Relaxed structures from a DFT study of a Si dangling bond (backed by two Si and one O) near the interface of Al2O3 on Si(001)

They can include metastable forms and reference structures, such as a clean host or a free molecule. Learned potentials proposed many of the starting structures, and made any amorphous part.

A reaction's end (Al54H5O93Si104, net moment 1 μB), relaxed in r2SCAN:
256
Lattice="10.8885 0 0 0 10.8885 0 0.0498 0.3116 31.9149" pbc="T T T"
O 1.441 4.244 0.031
O 4.024 7.095 0.101
Si 8.36 2.585 0.539
Si 0.229 5.298 0.52
Si 5.098 5.923 0.524
Si 5.995 10.433 0.485
Si 7.726 8.764 0.631
Si 10.687 0.445 0.671
Si 2.554 3.189 0.69
Si 3.033 8.257 0.709
Si 6.858 1.34 1.833
Si 1.374 6.963 1.802
Si 6.795 6.975 1.834
Si 9.556 4.168 1.868
Si 9.485 9.699 1.872
Si 1.421 1.551 1.952
Si 4.097 4.342 1.974
Si 4.304 9.681 1.993
Si 5.506 2.84 3.145
Si 2.832 0.156 3.228
Si 8.196 5.592 3.157
Si 0.025 8.316 3.166
Si 8.198 0.138 3.34
Si 10.886 2.857 3.316
Si 2.7 5.661 3.305
Si 5.533 8.27 3.368
Si 6.849 4.216 4.54
Si 1.409 9.673 4.546
Si 4.147 1.538 4.593
Si 1.375 4.248 4.638
Si 9.55 6.958 4.557
Si 9.557 1.5 4.678
Si 4.098 6.958 4.67
Si 6.874 9.643 4.701
Si 5.485 5.559 5.947
Si 0.063 0.125 5.961
Si 5.481 0.158 5.985
Si 2.762 2.874 5.962
Si 8.185 2.889 5.976
Si 0.013 5.613 5.968
Si 2.739 8.336 5.978
Si 8.238 8.283 6.01
Si 1.407 1.497 7.33
Si 4.127 4.222 7.323
Si 9.553 4.244 7.337
Si 6.842 6.92 7.334
Si 1.39 6.963 7.339
Si 4.106 9.682 7.341
Si 9.601 9.665 7.34
Si 6.843 1.517 7.352
Si 2.749 0.138 8.709
Si 8.228 0.141 8.689
Si 0.027 2.859 8.683
Si 5.47 2.876 8.7
Si 2.771 5.587 8.677
Si 8.202 5.585 8.714
Si 0.048 8.32 8.713
Si 5.477 8.302 8.684
Si 4.116 1.501 10.043
Si 1.4 4.225 10.028
Si 6.86 9.661 10.039
Si 9.564 1.503 10.084
Si 6.842 4.223 10.068
Si 4.131 6.932 10.064
Si 9.562 6.975 10.057
Si 1.392 9.669 10.094
Si 5.514 0.162 11.376
Si 2.741 2.843 11.388
Si 8.17 2.851 11.441
Si 0.044 5.605 11.373
Si 5.528 5.602 11.444
Si 2.76 8.284 11.421
Si 8.198 8.31 11.442
Si 0.022 0.134 11.47
Si 4.158 4.168 12.702
Si 9.534 4.285 12.71
Si 4.181 9.66 12.689
Si 1.398 1.51 12.807
Si 6.821 1.479 12.842
Si 1.387 6.923 12.787
Si 9.512 9.674 12.846
Si 6.89 6.953 12.865
Si 2.824 5.508 14.026
Si 10.835 2.931 14.054
Si 5.514 8.386 14.139
Si 2.846 10.975 14.057
Si 5.439 2.853 14.182
Si 8.261 5.561 14.236
Si 10.873 8.268 14.156
Si 8.141 11.026 14.272
Si 4.142 6.93 15.329
Si 1.428 4.184 15.364
Si 1.425 9.66 15.365
Si 9.492 1.644 15.515
Si 4.082 1.449 15.559
Si 6.825 4.183 15.555
Si 9.593 6.945 15.676
Si 6.761 9.678 15.721
Si 0.443 0.585 16.416
Si 2.132 2.269 16.561
Si 2.65 8.132 16.634
Si 5.724 5.888 16.702
Si 0.499 5.804 16.753
Si 7.961 2.711 17.042
Si 7.998 8.126 17.03
Si 5.588 0.422 17.1
O 1.547 7.015 17.193
O 6.891 6.912 17.298
O 6.971 1.367 17.515
H 4.598 2.933 17.71
H 0.123 0.309 17.845
O 3.572 8.746 17.798
H 4.96 3.451 18.108
O 2.155 2.358 18.223
O 0.385 5.035 18.194
O 8.533 8.782 18.4
O 8.311 3.347 18.464
O 5.19 0.37 18.74
Al 1.028 3.642 19.239
Al 1.601 0.869 19.282
O 1.5 10.045 19.278
Al 7.013 0.903 19.413
Al 3.739 8.286 19.452
O 8.776 0.63 19.61
O 2.469 4.687 19.569
O 5.458 7.673 19.567
O 0.332 2.064 19.692
O 5.356 4.791 19.737
Al 1.154 6.07 19.726
O 7.923 5.627 19.847
Al 8.65 9.657 19.941
Al 6.263 6.196 19.994
O 2.254 7.488 19.999
Al 7.676 3.79 20.131
O 10.691 7.234 20.077
O 6.579 2.34 20.288
O 6.912 10.188 20.337
Al 4.421 0.215 20.418
Al 0.863 8.8 20.353
O 2.884 1.07 20.504
Al 3.882 4.469 20.542
Al 9.828 1.607 20.639
O 0.256 4.711 20.564
Al 9.129 6.646 20.694
O 4.277 9.408 20.716
O 10.178 9.655 20.808
Al 6.028 8.726 20.975
O 8.092 8.124 21.083
O 9.079 3.147 21.164
O 4.136 3.073 21.593
O 6.101 6.653 21.753
O 5.228 0.761 21.908
Al 2.812 1.946 22.044
Al 5.85 2.531 22.04
O 6.928 4.088 22.027
O 3.402 5.528 21.982
O 10.614 0.951 22.056
Al 10.448 4.457 22.145
O 1.387 9.23 22.11
O 9.084 5.707 22.226
O 1.52 3.154 22.358
Al 10.653 10.053 22.52
Al 4.655 6.489 22.73
O 6.226 9.158 22.739
O 7.369 1.695 22.883
Al 8.215 8.467 22.885
Al 6.675 10.955 22.893
Al 8.328 3.143 22.963
Al 2.178 4.677 22.964
O 0.723 5.633 23.051
Al 7.227 5.599 23.08
O 10.003 8.324 23.179
O 8.362 10.242 23.247
O 2.181 0.936 23.326
O 3.991 7.98 23.262
O 10.072 3.195 23.448
Al 2.438 8.787 23.405
Al 0.433 1.835 23.512
O 5.292 2.754 23.945
Al 10.911 7.014 23.949
O 7.656 7.168 23.947
O 5.491 5.589 23.96
O 7.947 4.368 24.296
Al 4.991 9.202 24.269
O 10.767 10.83 24.25
O 2.997 4.15 24.41
O 5.746 10.853 24.489
O 1.474 7.862 24.574
Al 4.758 4.228 24.692
O 3.215 9.792 24.702
Al 9.146 10.501 24.835
Al 2.155 0.466 25.078
Al 5.082 1.448 25.074
O 1.044 2.081 25.293
O 10.252 6.175 25.352
Al 8.871 5.076 25.582
Al 7.402 7.695 25.638
O 5.715 8.311 25.64
O 3.455 1.601 25.692
O 8.557 9.063 25.694
Al 2.322 3.185 25.843
O 8.567 0.63 26.18
Al 2.004 8.455 26.2
O 7.72 6.112 26.434
O 1.451 10.238 26.431
O 5.884 2.041 26.548
O 4.494 4.362 26.471
O 1.851 4.934 26.533
O 9.871 4.237 26.802
O 3.475 7.455 26.752
Al 0.283 5.758 26.906
Al 3.392 5.721 27.053
Al 7.36 1.388 27.167
O 0.803 7.535 27.178
Al 5.19 8.127 27.411
Al 8.232 9.768 27.358
O 2.736 2.913 27.728
Al 4.729 2.88 27.663
O 7.255 8.303 27.675
Al 0.416 10.875 27.735
Al 9.677 2.991 27.986
O 9.943 9.737 27.95
O 7.966 2.663 28.17
Al 7.617 6.601 28.163
O 7.053 10.904 28.204
O 10.621 1.533 28.326
O 5.658 6.557 28.255
O 4.683 9.441 28.372
O 9.441 6.897 28.52
Al 10.644 8.145 28.478
O 0.519 5.237 28.672
O 4.434 1.368 28.76
O 3.318 5.296 28.836
Al 2.705 1.556 28.939
O 5.602 3.791 28.943
Al 1.91 4.208 28.872
O 1.803 10.953 28.927
Al 5.455 10.768 29.11
O 7.961 5.237 29.287
Al 5.004 5.414 29.407
Al 7.283 3.649 29.522
Al 9.815 5.42 29.61
O 9.908 3.526 29.676
O 1.648 2.704 29.887
O 0.567 8.592 29.881
Al 10.851 2.086 30.173
Al 1.405 9.953 30.369
O 5.701 10.928 30.83
O 0.393 0.439 31.022
O 5.524 5.562 31.026
O 7.53 3.168 31.145
O 10.292 6.024 31.161
H 8.193 8.697 31.16
H 3.42 2.875 31.527
O 2.622 9.624 31.497
O 9.78 1.992 31.874

A reaction's end (Al54H5O93Si104, net moment 1 μB), relaxed in r2SCAN:
256
Lattice="10.8885 0 0 0 10.8885 0 0.0498 0.3116 31.9149" pbc="T T T"
O 1.463 4.253 0.034
O 4.051 7.109 0.106
Si 8.379 2.588 0.545
Si 0.246 5.301 0.521
Si 5.118 5.931 0.523
Si 6.016 10.439 0.489
Si 7.753 8.775 0.638
Si 10.711 0.449 0.675
Si 2.577 3.199 0.689
Si 3.051 8.267 0.709
Si 6.882 1.346 1.841
Si 1.396 6.971 1.803
Si 6.822 6.982 1.835
Si 9.581 4.172 1.877
Si 9.512 9.708 1.883
Si 1.448 1.56 1.953
Si 4.123 4.351 1.977
Si 4.324 9.69 1.998
Si 2.862 0.173 3.237
Si 5.538 2.855 3.152
Si 8.227 5.605 3.165
Si 0.057 8.329 3.174
Si 8.229 0.151 3.35
Si 0.031 2.867 3.325
Si 2.731 5.674 3.308
Si 5.563 8.281 3.371
Si 4.183 1.555 4.603
Si 6.881 4.23 4.55
Si 1.412 4.262 4.646
Si 9.584 6.972 4.566
Si 1.442 9.687 4.557
Si 9.593 1.511 4.69
Si 4.131 6.971 4.677
Si 6.907 9.655 4.708
Si 0.099 0.137 5.979
Si 5.521 0.177 5.994
Si 2.807 2.898 5.976
Si 8.225 2.906 5.987
Si 0.054 5.631 5.977
Si 5.521 5.576 5.959
Si 8.277 8.301 6.02
Si 2.779 8.354 5.987
Si 1.451 1.519 7.335
Si 4.172 4.244 7.349
Si 9.597 4.262 7.346
Si 6.882 6.938 7.344
Si 4.148 9.702 7.35
Si 6.885 1.534 7.364
Si 1.432 6.982 7.35
Si 9.638 9.676 7.366
Si 2.799 0.167 8.715
Si 8.267 0.163 8.712
Si 0.076 2.881 8.691
Si 5.528 2.9 8.723
Si 2.814 5.617 8.7
Si 8.25 5.608 8.723
Si 0.095 8.331 8.738
Si 5.524 8.326 8.693
Si 1.443 4.246 10.046
Si 4.169 1.524 10.059
Si 9.618 1.527 10.096
Si 6.912 4.246 10.092
Si 4.18 6.969 10.082
Si 9.607 6.979 10.085
Si 1.44 9.705 10.098
Si 6.897 9.681 10.064
Si 5.556 0.188 11.408
Si 2.793 2.869 11.4
Si 0.08 5.598 11.414
Si 5.586 5.631 11.446
Si 2.814 8.344 11.431
Si 0.074 0.163 11.484
Si 8.255 2.88 11.475
Si 8.257 8.339 11.459
Si 4.219 4.197 12.701
Si 4.203 9.724 12.748
Si 1.449 1.541 12.822
Si 6.903 1.499 12.85
Si 9.625 4.258 12.817
Si 1.426 6.975 12.758
Si 6.948 6.978 12.867
Si 9.569 9.711 12.869
Si 2.88 5.587 13.966
Si 2.851 0.166 14.13
Si 5.581 8.438 14.127
Si 0.07 2.895 14.189
Si 5.52 2.874 14.165
Si 0.044 8.302 14.163
Si 8.229 0.185 14.318
Si 8.314 5.585 14.257
Si 4.198 6.983 15.274
Si 1.561 4.272 15.357
Si 1.46 9.704 15.416
Si 4.158 1.507 15.568
Si 6.878 4.191 15.565
Si 9.618 1.609 15.67
Si 9.637 6.986 15.677
Si 6.825 9.705 15.724
Si 2.709 8.152 16.61
Si 0.549 5.85 16.719
Si 5.737 5.913 16.655
Si 2.91 3.015 16.801
Si 0.035 10.91 16.776
Si 8.011 8.121 17.033
Si 5.628 0.434 17.082
Si 8.004 2.717 17.071
O 6.907 6.919 17.243
O 1.606 7.042 17.17
H 3.94 3.913 17.377
H 9.979 9.935 17.357
O 6.983 1.393 17.526
H 4.989 5.463 17.834
O 3.599 8.76 17.804
O 2.029 2.377 18.061
O 0.394 5.076 18.158
O 8.33 3.339 18.504
O 8.457 8.698 18.466
O 5.2 0.369 18.721
Al 1.568 0.884 19.128
Al 0.945 3.641 19.19
O 1.342 10.063 19.156
Al 6.995 0.881 19.421
Al 3.74 8.236 19.439
O 8.753 0.593 19.603
O 0.3 2.045 19.633
O 2.418 4.635 19.59
O 5.438 7.612 19.579
Al 1.115 6.058 19.722
O 5.335 4.705 19.823
O 7.885 5.596 19.857
Al 6.221 6.131 20.028
O 2.219 7.487 19.961
Al 8.608 9.623 19.962
O 10.659 7.225 20.069
Al 7.65 3.761 20.157
O 6.56 2.308 20.303
Al 0.813 8.8 20.307
O 2.842 1.041 20.402
O 6.881 10.166 20.359
Al 4.399 11.08 20.387
O 0.17 4.7 20.518
Al 9.817 1.577 20.614
Al 3.834 4.416 20.565
Al 9.101 6.614 20.69
O 4.254 9.383 20.685
O 10.14 9.628 20.811
Al 6.008 8.686 20.979
O 8.06 8.094 21.101
O 9.064 3.108 21.176
O 4.074 3.012 21.604
O 6.078 6.62 21.772
O 5.188 0.726 21.892
O 10.604 0.926 22.03
Al 2.726 1.896 21.975
Al 5.809 2.496 22.045
O 6.908 4.052 22.042
O 3.372 5.493 21.989
Al 10.419 4.405 22.125
O 1.372 9.223 22.068
O 9.06 5.676 22.227
O 1.461 3.135 22.317
Al 10.633 10.03 22.507
Al 4.627 6.454 22.738
O 6.186 9.126 22.74
O 7.334 1.658 22.884
Al 8.202 8.434 22.892
Al 6.641 10.919 22.876
Al 8.297 3.104 22.977
Al 2.147 4.633 22.962
O 0.696 5.596 23.027
Al 7.207 5.569 23.089
O 9.991 8.301 23.174
O 8.33 10.21 23.238
O 2.142 0.914 23.299
O 3.961 7.95 23.25
Al 2.412 8.764 23.374
Al 0.389 1.793 23.514
O 10.041 3.156 23.459
O 5.277 2.731 23.945
Al 10.89 6.978 23.93
O 5.466 5.564 23.971
O 7.64 7.141 23.955
O 10.729 10.822 24.232
O 7.923 4.339 24.307
Al 4.966 9.174 24.259
O 2.97 4.111 24.406
O 1.452 7.838 24.548
O 5.721 10.826 24.482
Al 4.732 4.198 24.691
O 3.188 9.77 24.675
Al 9.111 10.486 24.823
Al 2.144 0.444 25.058
Al 5.069 1.423 25.07
O 1.027 2.047 25.288
O 10.242 6.144 25.34
Al 8.856 5.054 25.582
Al 7.383 7.678 25.643
O 5.693 8.291 25.638
O 3.438 1.572 25.679
O 8.539 9.047 25.689
Al 2.304 3.152 25.841
O 8.547 0.615 26.173
Al 1.981 8.432 26.177
O 7.714 6.096 26.44
O 1.433 10.217 26.413
O 5.868 2.02 26.547
O 4.481 4.342 26.469
O 1.841 4.909 26.535
O 3.454 7.44 26.745
O 9.86 4.219 26.803
Al 0.271 5.736 26.898
Al 3.381 5.704 27.049
Al 7.346 1.374 27.168
O 0.782 7.515 27.161
Al 5.172 8.114 27.41
Al 8.221 9.753 27.354
O 2.728 2.89 27.721
Al 4.723 2.868 27.667
O 7.242 8.288 27.669
Al 0.408 10.862 27.724
O 9.934 9.724 27.943
Al 9.665 2.976 27.989
O 7.954 2.647 28.175
Al 7.609 6.589 28.165
O 7.045 10.888 28.205
O 10.614 1.519 28.325
O 5.644 6.544 28.251
O 4.676 9.425 28.381
O 9.428 6.893 28.532
Al 10.638 8.133 28.471
O 0.509 5.227 28.667
O 4.429 1.355 28.766
O 3.31 5.279 28.832
Al 2.699 1.542 28.937
O 5.596 3.779 28.948
Al 1.9 4.194 28.86
O 1.797 10.94 28.915
Al 5.451 10.755 29.116
O 7.956 5.224 29.288
Al 4.994 5.403 29.407
Al 7.278 3.638 29.529
Al 9.81 5.411 29.613
O 9.904 3.514 29.675
O 1.646 2.695 29.885
O 0.574 8.581 29.867
Al 10.851 2.075 30.171
Al 1.409 9.942 30.362
O 5.715 10.925 30.835
O 0.402 0.431 31.023
O 5.526 5.563 31.023
O 7.543 3.169 31.154
O 10.301 6.012 31.162
H 8.226 8.712 31.168
H 3.438 2.89 31.519
O 2.63 9.623 31.491
O 9.799 1.994 31.879

A reaction's end (Al54H5O93Si104, net moment 1 μB), relaxed in HSE06:
256
Lattice="10.8885 0 0 0 10.8885 0 0.0498 0.3116 31.9149" pbc="T T T"
O 1.416 4.23 0.085
O 4.008 7.094 0.127
Si 8.359 2.587 0.548
Si 0.213 5.293 0.542
Si 5.088 5.928 0.533
Si 5.99 10.43 0.503
Si 10.684 0.465 0.679
Si 2.535 3.185 0.725
Si 3.016 8.252 0.731
Si 7.72 8.77 0.665
Si 6.856 1.342 1.841
Si 1.363 6.959 1.823
Si 9.539 4.171 1.889
Si 6.781 6.979 1.853
Si 9.484 9.713 1.888
Si 1.407 1.554 1.988
Si 4.095 4.343 1.985
Si 4.292 9.681 2.005
Si 2.827 0.157 3.246
Si 5.505 2.842 3.155
Si 8.183 5.597 3.174
Si 0.019 8.323 3.18
Si 10.873 2.866 3.338
Si 2.698 5.661 3.318
Si 8.195 0.146 3.352
Si 5.524 8.276 3.382
Si 4.145 1.543 4.603
Si 6.841 4.219 4.553
Si 9.543 6.965 4.567
Si 1.405 9.675 4.561
Si 9.549 1.507 4.695
Si 1.371 4.253 4.651
Si 4.092 6.962 4.683
Si 6.87 9.65 4.709
Si 0.061 0.131 5.969
Si 5.48 0.165 5.992
Si 2.761 2.88 5.97
Si 8.179 2.896 5.99
Si 0.01 5.622 5.976
Si 5.481 5.564 5.956
Si 2.736 8.341 5.99
Si 8.235 8.291 6.017
Si 1.406 1.502 7.335
Si 4.124 4.228 7.33
Si 9.552 4.251 7.343
Si 6.84 6.926 7.339
Si 1.388 6.969 7.347
Si 4.105 9.689 7.346
Si 9.6 9.672 7.346
Si 6.839 1.523 7.36
Si 2.75 0.145 8.712
Si 8.229 0.149 8.692
Si 0.028 2.867 8.685
Si 5.469 2.885 8.704
Si 2.772 5.594 8.681
Si 8.203 5.595 8.717
Si 0.048 8.329 8.717
Si 5.478 8.31 8.686
Si 4.116 1.509 10.044
Si 1.402 4.231 10.029
Si 6.863 9.668 10.039
Si 9.567 1.51 10.085
Si 6.843 4.232 10.067
Si 4.133 6.941 10.064
Si 9.563 6.983 10.057
Si 1.394 9.677 10.095
Si 5.52 0.173 11.37
Si 2.743 2.851 11.388
Si 8.173 2.862 11.436
Si 0.049 5.614 11.368
Si 5.531 5.613 11.441
Si 2.764 8.293 11.418
Si 8.202 8.318 11.44
Si 0.027 0.144 11.469
Si 4.162 4.179 12.696
Si 9.539 4.294 12.702
Si 4.188 9.671 12.68
Si 1.402 1.518 12.807
Si 6.825 1.491 12.834
Si 1.391 6.931 12.781
Si 9.518 9.683 12.84
Si 6.896 6.961 12.86
Si 10.838 2.941 14.047
Si 2.829 5.517 14.019
Si 2.858 10.986 14.049
Si 10.88 8.277 14.146
Si 5.522 8.4 14.127
Si 5.446 2.867 14.173
Si 8.271 5.571 14.225
Si 8.148 0.15 14.258
Si 4.154 6.941 15.313
Si 1.44 9.665 15.348
Si 1.431 4.192 15.353
Si 4.091 1.464 15.547
Si 9.498 1.651 15.503
Si 6.839 4.194 15.542
Si 9.602 6.953 15.665
Si 6.772 9.692 15.705
Si 0.46 0.596 16.387
Si 2.138 2.28 16.545
Si 2.66 8.135 16.62
Si 0.508 5.811 16.746
Si 5.74 5.904 16.685
Si 7.969 2.718 17.032
Si 8.009 8.141 17.013
Si 5.604 0.438 17.082
O 1.553 7.023 17.159
O 6.897 6.937 17.271
O 6.985 1.374 17.499
H 4.622 2.998 17.594
H 0.146 0.315 17.817
O 3.569 8.735 17.798
H 4.934 3.522 18.031
O 2.14 2.363 18.207
O 0.407 5.049 18.192
O 8.541 8.792 18.382
O 8.315 3.345 18.456
O 5.205 0.383 18.718
Al 1.031 3.641 19.236
Al 1.601 0.871 19.276
O 1.479 10.052 19.287
Al 7.024 0.906 19.399
Al 3.728 8.279 19.45
O 8.781 0.624 19.608
O 2.463 4.68 19.595
O 5.44 7.647 19.596
O 0.337 2.063 19.693
O 5.34 4.779 19.741
Al 1.144 6.063 19.735
O 7.911 5.616 19.85
Al 8.649 9.652 19.93
Al 6.251 6.174 20.024
O 2.24 7.487 19.993
Al 7.681 3.78 20.125
O 10.682 7.224 20.083
O 6.583 2.335 20.281
O 6.913 10.185 20.313
Al 4.436 0.226 20.393
Al 0.852 8.796 20.353
O 2.897 1.076 20.484
Al 9.833 1.601 20.636
Al 3.878 4.46 20.559
O 0.245 4.7 20.559
Al 9.118 6.639 20.692
O 4.28 9.422 20.686
O 10.166 9.641 20.814
Al 6.023 8.739 20.957
O 8.078 8.117 21.073
O 9.076 3.136 21.157
O 4.138 3.062 21.603
O 6.108 6.619 21.774
O 5.234 0.757 21.892
Al 2.819 1.929 22.038
Al 5.855 2.522 22.035
O 6.931 4.074 22.029
O 3.404 5.516 22.001
O 10.612 0.939 22.051
Al 10.44 4.456 22.14
O 1.375 9.212 22.112
O 9.081 5.702 22.221
O 1.533 3.138 22.366
Al 10.647 10.043 22.521
Al 4.659 6.479 22.743
O 6.217 9.154 22.722
O 7.365 1.688 22.883
Al 8.207 8.457 22.877
Al 6.668 10.948 22.888
Al 8.327 3.136 22.954
Al 2.175 4.663 22.972
O 0.721 5.621 23.046
Al 7.224 5.588 23.081
O 9.994 8.313 23.181
O 8.349 10.229 23.246
O 2.176 0.912 23.309
O 3.988 7.976 23.253
O 10.074 3.185 23.43
Al 2.43 8.772 23.403
Al 0.439 1.828 23.496
Al 10.908 7.004 23.944
O 7.65 7.162 23.944
O 5.291 2.746 23.95
O 5.49 5.579 23.974
O 10.757 10.82 24.246
O 7.959 4.364 24.29
Al 4.983 9.193 24.263
O 2.989 4.16 24.432
O 5.729 10.844 24.473
O 1.472 7.846 24.57
Al 4.755 4.216 24.695
O 3.202 9.771 24.701
Al 9.138 10.484 24.83
Al 2.145 0.451 25.065
Al 5.082 1.438 25.071
O 1.051 2.068 25.277
O 10.269 6.156 25.35
Al 8.878 5.072 25.578
Al 7.398 7.69 25.634
O 5.712 8.309 25.636
O 3.451 1.58 25.666
O 8.558 9.048 25.688
Al 2.339 3.153 25.839
O 8.542 0.599 26.18
Al 2.005 8.448 26.193
O 7.732 6.111 26.429
O 1.453 10.232 26.435
O 4.508 4.352 26.472
O 5.877 2.018 26.555
O 1.859 4.895 26.599
O 3.476 7.445 26.748
O 9.87 4.23 26.802
Al 0.281 5.753 26.914
Al 3.417 5.712 27.056
Al 7.354 1.372 27.178
O 0.804 7.527 27.174
Al 8.231 9.766 27.345
Al 5.199 8.124 27.411
O 2.771 2.882 27.708
Al 4.743 2.874 27.676
O 7.254 8.296 27.66
Al 0.422 10.869 27.744
O 9.942 9.737 27.932
Al 9.675 2.989 27.989
O 7.966 2.653 28.169
O 5.663 6.55 28.249
Al 7.624 6.598 28.155
O 7.058 10.892 28.218
O 10.625 1.533 28.323
O 4.699 9.431 28.381
O 9.439 6.903 28.529
Al 10.642 8.148 28.467
O 0.509 5.241 28.675
O 4.447 1.363 28.783
Al 1.913 4.211 28.785
O 3.333 5.283 28.827
Al 2.718 1.56 28.945
O 1.807 10.963 28.938
O 5.618 3.789 28.95
Al 5.463 10.757 29.128
O 7.969 5.235 29.279
Al 5.013 5.41 29.409
Al 7.301 3.647 29.527
Al 9.819 5.422 29.616
O 9.902 3.522 29.674
O 1.654 2.73 29.849
O 0.556 8.626 29.861
Al 10.87 2.099 30.165
Al 1.401 9.967 30.379
O 5.705 10.911 30.848
O 0.406 0.467 31.035
O 5.512 5.581 31.031
O 7.537 3.181 31.154
O 10.291 6.012 31.172
H 8.192 8.699 31.2
O 2.591 9.612 31.522
H 3.373 2.855 31.553
O 9.781 2.006 31.886
